Trigonal Rb6OPo2 from first principles

This crystal was derived from K6OPo2 (P-3m1; itself a constructed crystal) by replacing K by Rb.

The geometry is from r2SCAN (our DFT code, 600 eV cutoff) under symmetry constraints. Single-point runs followed with the hybrid HSE06 (VASP). Values from PBEsol (our DFT code) follow a separate relaxation.

Computing times, on virtual CPUs of a shared AMD EPYC server
Method | k-points | One run
r2SCAN (our DFT code) | 4×4×4 | 54 s on 1 CPU
PBEsol (our DFT code) | 4×4×4 | 42 s on 1 CPU
MS-B86bl (VASP) | 4×4×4 | not given
HSE06 (VASP) | 2×2×2 | not given
DD-r2SCANH (VASP) | 2×2×2 | not given
One run is the wall time to compute the 9-atom cell from scratch, at fixed geometry with those k-points, plus any analysis of its bands, orbitals and charges, which differs between methods. One run of DD-r2SCANH (VASP) leaves out the run for its permittivity.

Spin-orbit coupling splits the 6p bands of Po by 2 eV or more, so the gaps, masses and densities of states of a method without it are rough.

Property | Method and value
Band gap (eV) | r2SCAN gives 1.51, HSE06 gives 1.98, PBEsol gives 1.13
Formation energy (eV/atom) | r2SCAN gives −1.118, PBEsol gives −0.938
Volume per atom (Å³) | r2SCAN gives 39.23, PBEsol gives 37.87
Mean static permittivity | r2SCAN gives 8.8
Bulk modulus (GPa) | PBEsol gives 14
Harmonic-mean electron mass (m_e) | r2SCAN gives 0.243, PBEsol gives 0.194

In r2SCAN the gap is direct; the valence edge is mainly O p and Po p; the conduction edge is mainly Rb s. The hybrid DD-r2SCANH in the program VASP disagrees on the band gap, giving 2.85 eV. MS-B86bl in the program VASP disagrees on the volume per atom, giving 42.75 Å³.

At 0 K, r2SCAN finds no imaginary vibration at the zone centre.

The crystal is trigonal (P-3m1). Its primitive cell in fractional coordinates:
a, b, c = 7.985, 7.985, 6.394 Å; α, β, γ = 90°, 90°, 120°
O 0 0 0
Rb 0.3388 0.1694 0.2219
Rb 0.6612 0.8306 0.7781
Rb 0.8306 0.1694 0.2219
Rb 0.1694 0.8306 0.7781
Rb 0.8306 0.6612 0.2219
Rb 0.1694 0.3388 0.7781
Po 0.6667 0.3333 0.7347
Po 0.3333 0.6667 0.2653

Rb has 1 O at 2.74 and 4 Po at 3.85 to 4.00 Å.